Relaxed structures from a DFT study of AsH3 adsorbed on β-Si3N4(0001) with 6.0 F and 6.0 NH per nm²

They can include metastable forms and reference structures, such as a clean host or a free molecule. Learned potentials proposed many of the starting structures, and made any amorphous part.

A slab (AsF9H30N60Si45), relaxed in r2SCAN+rVV10 with the first 60 atoms held:
145
Lattice="13.1581 0 0 -6.5791 11.3953 0 0 0 25" pbc="T T F"
H 10.907 0.976 5
H 6.859 1.361 5
H 1.971 1.461 5
H 4.328 4.775 5
H 0.28 5.159 5
H 8.55 5.26 5
H -2.251 8.573 5
H 6.859 8.957 5
H 1.971 9.058 5
H 4.546 1.866 5.36
H -0.657 2.727 5.36
H 9.268 3.005 5.359
H -2.033 5.664 5.36
H 5.922 6.525 5.36
H 2.689 6.803 5.359
H 4.546 9.463 5.36
H -0.657 10.323 5.36
H -3.89 10.602 5.359
N 8.772 0 6.197
Si 10.487 0.212 6.197
Si 7.731 1.379 6.197
Si 1.52 2.207 6.197
N -0.203 2.392 6.197
N 4.609 2.426 6.197
N 8.752 2.779 6.197
N 2.193 3.798 6.197
Si 3.908 4.011 6.197
Si 1.152 5.177 6.197
Si 8.099 6.006 6.197
N -1.97 6.225 6.197
N 6.376 6.191 6.197
N 2.173 6.577 6.197
N -4.386 7.597 6.197
Si -2.672 7.809 6.197
Si 7.731 8.975 6.197
Si 1.52 9.804 6.197
N -0.203 9.989 6.197
N 4.609 10.023 6.197
N -4.406 10.375 6.197
N 4.386 0 7.649
N 10.985 1.02 7.649
N 1.97 1.372 7.649
N 6.782 1.406 7.649
Si 5.059 1.591 7.649
Si -1.152 2.42 7.649
Si 9.251 3.586 7.649
N -2.193 3.799 7.649
N 4.406 4.818 7.649
N 0.203 5.205 7.649
N 8.549 5.171 7.649
Si -1.52 5.389 7.649
Si 5.427 6.218 7.649
Si 2.672 7.384 7.649
N 4.386 7.597 7.649
N -2.173 8.617 7.649
N 1.97 8.969 7.649
N 6.782 9.003 7.649
Si 5.059 9.188 7.649
Si -1.152 10.017 7.649
Si -3.908 11.183 7.649
N 8.771 0 9.104
Si 10.487 0.201 9.092
Si 7.738 1.385 9.093
Si 1.51 2.21 9.093
N -0.218 2.386 9.103
N 4.622 2.416 9.103
N 8.755 2.794 9.103
N 2.194 3.798 9.104
Si 3.91 4 9.093
Si 1.161 5.184 9.092
Si 8.089 6.011 9.092
N -1.958 6.215 9.103
N 6.36 6.186 9.105
N 2.177 6.593 9.105
N -4.386 7.598 9.104
Si -2.669 7.8 9.093
Si 7.739 8.984 9.093
Si 1.508 9.807 9.093
N -0.219 9.983 9.103
N 4.621 10.012 9.105
N -4.404 10.392 9.103
N 10.949 1.027 10.536
N 1.99 1.396 10.539
N 6.793 1.376 10.539
N 4.374 4.823 10.539
N 0.215 5.17 10.535
N 8.573 5.198 10.536
N -2.205 8.622 10.539
N 1.989 8.995 10.539
N 6.795 8.975 10.539
Si 5.076 1.588 10.57
Si -1.165 2.406 10.567
Si 9.245 3.604 10.567
Si -1.501 5.385 10.567
Si 5.416 6.204 10.572
Si 2.664 7.401 10.572
Si 5.077 9.186 10.572
Si -1.163 10.004 10.57
Si -3.913 11.198 10.57
N 4.386 0 10.665
N -2.193 3.798 10.664
N 4.386 7.597 10.673
N -0.148 2.358 11.942
N 4.604 2.491 11.946
N 8.695 2.747 11.942
N 6.438 6.153 11.946
N -1.969 6.289 11.942
N 2.109 6.541 11.946
N -0.146 9.962 11.948
N 4.61 10.097 11.946
N -4.457 10.338 11.947
Si 10.463 0.23 11.981
Si 7.731 1.357 11.981
Si 1.537 2.219 11.981
Si 3.885 4.023 11.983
Si 1.148 5.148 11.981
Si 8.125 6.017 11.981
Si -2.69 7.819 11.981
Si 7.733 8.95 11.983
Si 1.54 9.818 11.983
N 8.771 0.002 12.134
N 2.191 3.796 12.134
N -4.384 7.596 12.134
H 4.58 1.937 12.796
H -0.616 2.59 12.809
H 9.131 3.035 12.809
H -1.936 5.769 12.809
H 5.973 6.396 12.812
H 2.548 6.826 12.812
H 4.636 9.573 12.812
H -0.614 10.26 12.797
H -3.953 10.584 12.793
F 10.924 1.071 13.255
F 2.013 1.406 13.268
F 6.789 1.353 13.267
F 4.344 4.865 13.257
F 0.189 5.127 13.255
F 8.623 5.197 13.255
F -2.223 8.636 13.268
F 6.772 8.927 13.256
F 2.041 8.998 13.256
As 4.39 0.057 14.958
H 4.433 1.413 15.629
H -1.103 10.892 15.85
H -3.3 10.954 15.857

A slab (AsF9H30N60Si45), relaxed in r2SCAN+rVV10 with the first 60 atoms held:
145
Lattice="13.1581 0 0 -6.5791 11.3953 0 0 0 25" pbc="T T F"
H 10.907 0.976 5
H 6.859 1.361 5
H 1.971 1.461 5
H 4.328 4.775 5
H 0.28 5.159 5
H 8.55 5.26 5
H -2.251 8.573 5
H 6.859 8.957 5
H 1.971 9.058 5
H 4.546 1.866 5.36
H -0.657 2.727 5.36
H 9.268 3.005 5.359
H -2.033 5.664 5.36
H 5.922 6.525 5.36
H 2.689 6.803 5.359
H 4.546 9.463 5.36
H -0.657 10.323 5.36
H -3.89 10.602 5.359
N 8.772 0 6.197
Si 10.487 0.212 6.197
Si 7.731 1.379 6.197
Si 1.52 2.207 6.197
N -0.203 2.392 6.197
N 4.609 2.426 6.197
N 8.752 2.779 6.197
N 2.193 3.798 6.197
Si 3.908 4.011 6.197
Si 1.152 5.177 6.197
Si 8.099 6.006 6.197
N -1.97 6.225 6.197
N 6.376 6.191 6.197
N 2.173 6.577 6.197
N -4.386 7.597 6.197
Si -2.672 7.809 6.197
Si 7.731 8.975 6.197
Si 1.52 9.804 6.197
N -0.203 9.989 6.197
N 4.609 10.023 6.197
N -4.406 10.375 6.197
N 4.386 0 7.649
N 10.985 1.02 7.649
N 1.97 1.372 7.649
N 6.782 1.406 7.649
Si 5.059 1.591 7.649
Si -1.152 2.42 7.649
Si 9.251 3.586 7.649
N -2.193 3.799 7.649
N 4.406 4.818 7.649
N 0.203 5.205 7.649
N 8.549 5.171 7.649
Si -1.52 5.389 7.649
Si 5.427 6.218 7.649
Si 2.672 7.384 7.649
N 4.386 7.597 7.649
N -2.173 8.617 7.649
N 1.97 8.969 7.649
N 6.782 9.003 7.649
Si 5.059 9.188 7.649
Si -1.152 10.017 7.649
Si -3.908 11.183 7.649
N 8.771 0 9.104
Si 10.488 0.202 9.092
Si 7.738 1.386 9.093
Si 1.51 2.211 9.093
N -0.218 2.386 9.103
N 4.622 2.416 9.104
N 8.755 2.794 9.103
N 2.194 3.798 9.104
Si 3.91 4 9.093
Si 1.161 5.184 9.092
Si 8.089 6.011 9.092
N -1.957 6.215 9.103
N 6.36 6.186 9.105
N 2.177 6.593 9.105
N -4.386 7.598 9.104
Si -2.669 7.8 9.093
Si 7.739 8.983 9.093
Si 1.508 9.807 9.093
N -0.219 9.983 9.103
N 4.62 10.012 9.105
N -4.404 10.392 9.103
N 10.95 1.027 10.536
N 1.991 1.397 10.538
N 6.794 1.377 10.539
N 4.373 4.822 10.539
N 0.216 5.17 10.536
N 8.574 5.198 10.535
N -2.205 8.623 10.539
N 1.987 8.994 10.54
N 6.794 8.971 10.538
Si 5.076 1.588 10.571
Si -1.164 2.406 10.567
Si 9.246 3.604 10.566
Si -1.501 5.386 10.567
Si 5.416 6.203 10.572
Si 2.663 7.401 10.572
Si 5.077 9.186 10.571
Si -1.162 10.004 10.571
Si -3.914 11.199 10.569
N 4.386 0 10.666
N -2.192 3.799 10.665
N 4.385 7.597 10.674
N -0.146 2.358 11.942
N 4.606 2.491 11.949
N 8.697 2.747 11.941
N 6.439 6.152 11.945
N -1.968 6.291 11.943
N 2.109 6.542 11.946
N -0.146 9.964 11.949
N 4.611 10.097 11.945
N -4.463 10.339 11.945
Si 10.464 0.23 11.981
Si 7.733 1.359 11.981
Si 1.539 2.219 11.981
Si 3.887 4.022 11.984
Si 1.149 5.148 11.981
Si 8.125 6.016 11.981
Si -2.691 7.82 11.981
Si 7.73 8.948 11.982
Si 1.54 9.819 11.983
N 8.772 0.003 12.134
N 2.193 3.797 12.135
N -4.384 7.596 12.133
H 4.596 1.941 12.802
H -0.614 2.593 12.809
H 9.132 3.036 12.809
H -1.937 5.769 12.809
H 5.972 6.39 12.812
H 2.549 6.826 12.813
H 4.634 9.572 12.811
H -0.609 10.285 12.794
H -3.983 10.6 12.799
F 10.926 1.071 13.255
F 2.017 1.404 13.265
F 6.793 1.355 13.267
F 4.346 4.866 13.257
F 0.189 5.126 13.255
F 8.623 5.197 13.255
F -2.225 8.64 13.267
F 6.772 8.926 13.256
F 2.043 8.999 13.256
As -2.297 11.333 14.962
H -3.582 10.668 15.407
H 4.106 1.087 15.931
H -1.461 10.531 15.935
